Relaxed surfaces of Zn2MgSe3 (Cc)

Miller indices refer to the conventional cell with roughly a = 7.1 Å, b = 12.2 Å, c = 7.1 Å, beta = 109.1°. A slab's termination, or an adsorbate's site, needn't be the most stable one. Unless it was free, the lattice is the bulk crystal's, which may come from another functional.

A (010) slab (4 Mg, 12 Se and 8 Zn atoms), relaxed in r2SCAN with the first 8 atoms held:
24
Lattice="7.0425 0 0 2.3343 6.6536 0 0 0 24.6714" pbc="T T F"
Zn 8.206 5.816 11.317
Se 5.865 6.587 11.311
Mg 3.519 2.502 11.352
Se 8.162 3.367 11.392
Se 0.039 0.031 13.28
Zn 4.688 5.824 13.329
Zn 7.042 2.498 13.396
Se 4.728 3.357 13.446
Se 8.195 3.325 7.04
Se 5.816 6.627 7.176
Zn 3.192 2.292 7.708
Zn 7.904 5.587 7.745
Mg 7.067 2.519 9.188
Se 4.671 3.385 9.242
Zn 4.725 5.848 9.214
Se 2.368 6.608 9.313
Se 3.513 0.064 15.302
Se 1.2 3.268 15.406
Mg 8.238 5.842 15.443
Zn 3.566 2.521 15.487
Zn 6.72 2.224 16.956
Mg 4.428 5.623 17.062
Se 4.632 3.18 17.573
Se 9.264 6.626 17.642

A (010) slab (4 Mg, 12 Se and 8 Zn atoms), relaxed in r2SCAN:
24
Lattice="7.0425 0 0 2.3343 6.6536 0 0 0 24.5431" pbc="T T F"
Se 5.849 6.562 7.01
Se 8.119 3.345 7.06
Mg 3.284 2.319 7.649
Zn 7.926 5.629 7.675
Zn 7.118 2.558 9.127
Zn 4.77 5.876 9.073
Se 0.103 0.07 9.152
Se 4.803 3.416 9.335
Se 3.541 0.09 11.138
Se 1.239 3.304 11.211
Zn 3.592 2.542 11.316
Mg 8.283 5.884 11.277
Zn 7.113 2.542 13.227
Se 4.761 3.304 13.332
Mg 4.762 5.884 13.266
Se 7.062 0.09 13.406
Se 1.282 3.416 15.208
Se 3.625 0.07 15.391
Zn 3.596 2.558 15.416
Zn 8.291 5.876 15.47
Mg 6.805 2.319 16.895
Zn 4.405 5.629 16.868
Se 4.598 3.345 17.483
Se 2.328 6.562 17.533

A (33-1) slab (12 Mg, 36 Se and 24 Zn atoms), relaxed in r2SCAN with the first 24 atoms held:
72
Lattice="7.0626 0 0 0.0284 19.9363 0 0 0 24.6385" pbc="T T F"
Se 4.463 0.03 11.233
Zn 4.442 2.499 11.291
Se 2.11 3.268 11.258
Mg 2.087 5.819 11.291
Se 6.705 6.591 11.327
Mg 6.75 9.142 11.319
Se 4.333 9.999 11.316
Zn 4.398 12.467 11.325
Zn 2.077 15.79 11.318
Zn 6.8 19.113 11.313
Se 2.096 13.326 11.369
Se 6.829 16.649 11.357
Zn 0.902 12.472 13.349
Se 5.655 13.326 13.27
Zn 5.634 15.795 13.328
Se 3.303 16.564 13.295
Mg 3.279 19.115 13.327
Mg 0.851 2.501 13.356
Se 5.496 3.358 13.353
Zn 5.562 5.827 13.361
Se 3.259 6.686 13.405
Zn 3.241 9.15 13.355
Se 0.931 10.008 13.393
Se 0.834 19.887 13.363
Se 6.816 16.478 7.042
Se 1.856 3.343 7.119
Se 4.381 9.917 7.139
Se 2.124 13.288 7.053
Se 4.279 19.821 7.073
Se 6.677 6.599 7.153
Mg 6.539 18.892 7.61
Mg 4.064 2.297 7.669
Zn 1.705 5.631 7.748
Zn 6.446 8.892 7.743
Zn 4.128 12.213 7.732
Zn 1.827 15.557 7.724
Zn 0.913 2.532 9.215
Zn 5.629 5.826 9.218
Se 3.3 6.682 9.209
Zn 3.305 9.154 9.188
Se 0.957 9.914 9.23
Mg 0.968 12.47 9.178
Mg 5.643 15.789 9.197
Zn 3.287 19.156 9.19
Se 0.931 0.055 9.34
Se 5.644 3.361 9.33
Se 5.59 13.235 9.323
Se 3.231 16.673 9.322
Se 6.839 6.694 15.301
Se 4.475 9.95 15.32
Se 4.46 0.063 15.406
Se 2.123 3.369 15.419
Zn 6.818 9.177 15.426
Mg 4.458 12.507 15.427
Se 2.01 13.273 15.388
Se 6.732 16.675 15.35
Zn 4.457 2.531 15.481
Zn 2.106 5.855 15.481
Mg 2.087 15.829 15.473
Zn 6.8 19.141 15.467
Zn 0.611 2.234 16.903
Zn 0.478 12.268 16.935
Zn 5.278 15.627 16.937
Zn 2.984 18.913 16.921
Mg 5.315 5.596 16.995
Mg 2.88 8.944 16.995
Se 5.585 3.17 17.535
Se 0.661 9.977 17.543
Se 0.879 19.874 17.492
Se 3.081 6.539 17.597
Se 5.532 13.351 17.592
Se 3.24 16.651 17.605

A (101) slab (10 Mg, 30 Se and 20 Zn atoms), relaxed in r2SCAN with the first 12 atoms held:
60
Lattice="11.4977 0 0 0 12.2393 0 0 0 22.5911" pbc="T T F"
Se 8.605 1.089 11.235
Se 2.856 5.031 11.235
Zn 1.439 3.026 11.296
Zn 7.188 3.093 11.296
Zn 7.181 7.134 11.301
Mg 1.441 7.168 11.292
Se 8.67 9.096 11.293
Se 2.921 9.263 11.293
Zn 1.432 11.225 11.301
Mg 7.189 11.191 11.292
Se 2.841 1.008 11.356
Se 8.59 5.112 11.356
Se 2.927 1.095 7.006
Se 8.676 5.025 7.006
Se 8.713 1.033 7.137
Se 2.965 5.087 7.137
Se 3.025 9.086 7.099
Se 8.774 9.273 7.099
Mg 7.506 7.158 7.591
Mg 1.757 11.201 7.591
Zn 1.834 3.067 7.722
Zn 7.583 3.053 7.722
Zn 1.861 7.113 7.718
Zn 7.61 11.246 7.718
Mg 4.277 1.045 9.166
Zn 10.025 1.012 9.195
Zn 4.276 5.107 9.195
Mg 10.026 5.075 9.166
Se 11.468 7.199 9.192
Zn 4.272 9.152 9.19
Zn 10.02 9.207 9.19
Se 5.719 11.16 9.192
Se 0.015 2.987 9.289
Se 5.764 3.132 9.289
Se 5.684 7.135 9.336
Se 11.433 11.224 9.336
Se 5.758 2.992 13.298
Se 0.009 3.127 13.298
Se 5.717 7.204 13.271
Se 11.466 11.155 13.271
Zn 4.258 1.027 13.429
Mg 10.027 1.032 13.399
Mg 4.278 5.088 13.399
Zn 10.007 5.092 13.429
Se 11.422 7.13 13.383
Zn 4.268 9.193 13.402
Zn 10.016 9.166 13.402
Se 5.674 11.229 13.383
Zn 7.572 3.007 14.869
Zn 1.823 3.112 14.869
Zn 1.797 7.108 14.889
Zn 7.546 11.251 14.889
Mg 7.58 7.152 14.954
Mg 1.832 11.207 14.954
Se 2.982 1.131 15.497
Se 8.731 4.989 15.497
Se 3.015 9.066 15.484
Se 8.763 9.293 15.484
Se 8.645 1.007 15.554
Se 2.896 5.112 15.554

A (13-3) slab (12 Mg, 36 Se and 24 Zn atoms), relaxed in r2SCAN with the first 24 atoms held:
72
Lattice="12.2197 0 0 4.0722 11.5333 0 0 0 24.6446" pbc="T T F"
Se 4.563 10.763 11.229
Zn 2.523 3.623 11.306
Zn 6.609 3.591 11.285
Mg 10.648 3.632 11.317
Se 4.574 4.965 11.312
Se 8.554 5.114 11.312
Se 12.762 5.091 11.291
Zn 6.602 9.381 11.301
Mg 10.676 9.359 11.288
Zn 14.721 9.405 11.318
Se 12.75 10.874 11.303
Se 8.578 10.829 11.38
Mg 0.487 0.711 13.323
Zn 8.633 0.734 13.335
Se 6.594 2.115 13.264
Se 2.562 2.227 13.337
Zn 8.627 6.509 13.341
Zn 12.712 6.477 13.319
Se 10.677 7.852 13.347
Se 6.646 7.977 13.325
Se 14.657 8 13.347
Zn 4.532 0.758 13.353
Se 10.609 2.182 13.415
Mg 4.531 6.519 13.351
Se 4.558 5.025 7.054
Se 8.542 5.2 7.116
Se 12.81 5.201 7.105
Se 8.651 10.836 7.065
Se 4.67 10.939 7.093
Se 12.599 10.957 7.124
Mg 10.677 3.98 7.605
Zn 2.532 3.99 7.746
Zn 6.591 3.997 7.732
Zn 10.646 9.73 7.72
Zn 6.644 9.772 7.735
Mg 14.739 9.777 7.663
Zn 0.496 0.657 9.175
Mg 4.556 0.711 9.202
Zn 8.646 0.688 9.2
Mg 4.565 6.438 9.185
Zn 12.728 6.448 9.194
Zn 8.613 6.461 9.197
Se 10.674 7.844 9.212
Se 10.687 2.073 9.256
Se 2.45 2.177 9.316
Se 6.669 2.174 9.289
Se 6.646 7.953 9.3
Se 14.696 7.919 9.352
Se 12.701 4.968 15.29
Se 8.657 5.069 15.334
Se 12.744 10.826 15.344
Se 8.547 10.851 15.347
Zn 2.512 3.569 15.442
Mg 6.58 3.558 15.447
Se 4.494 5.051 15.44
Zn 6.588 9.333 15.413
Zn 14.731 9.343 15.447
Se 4.552 10.721 15.373
Zn 10.645 3.595 15.46
Mg 10.633 9.354 15.484
Zn 4.542 1.132 16.916
Zn 8.614 1.124 16.897
Zn 4.556 6.942 16.916
Zn 8.615 6.887 16.901
Mg 0.453 1.088 17.026
Mg 12.695 6.804 17.021
Se 2.576 2.32 17.531
Se 10.559 2.337 17.543
Se 6.6 8.028 17.473
Se 14.79 8.09 17.534
Se 6.583 2.151 17.579
Se 10.579 7.987 17.633
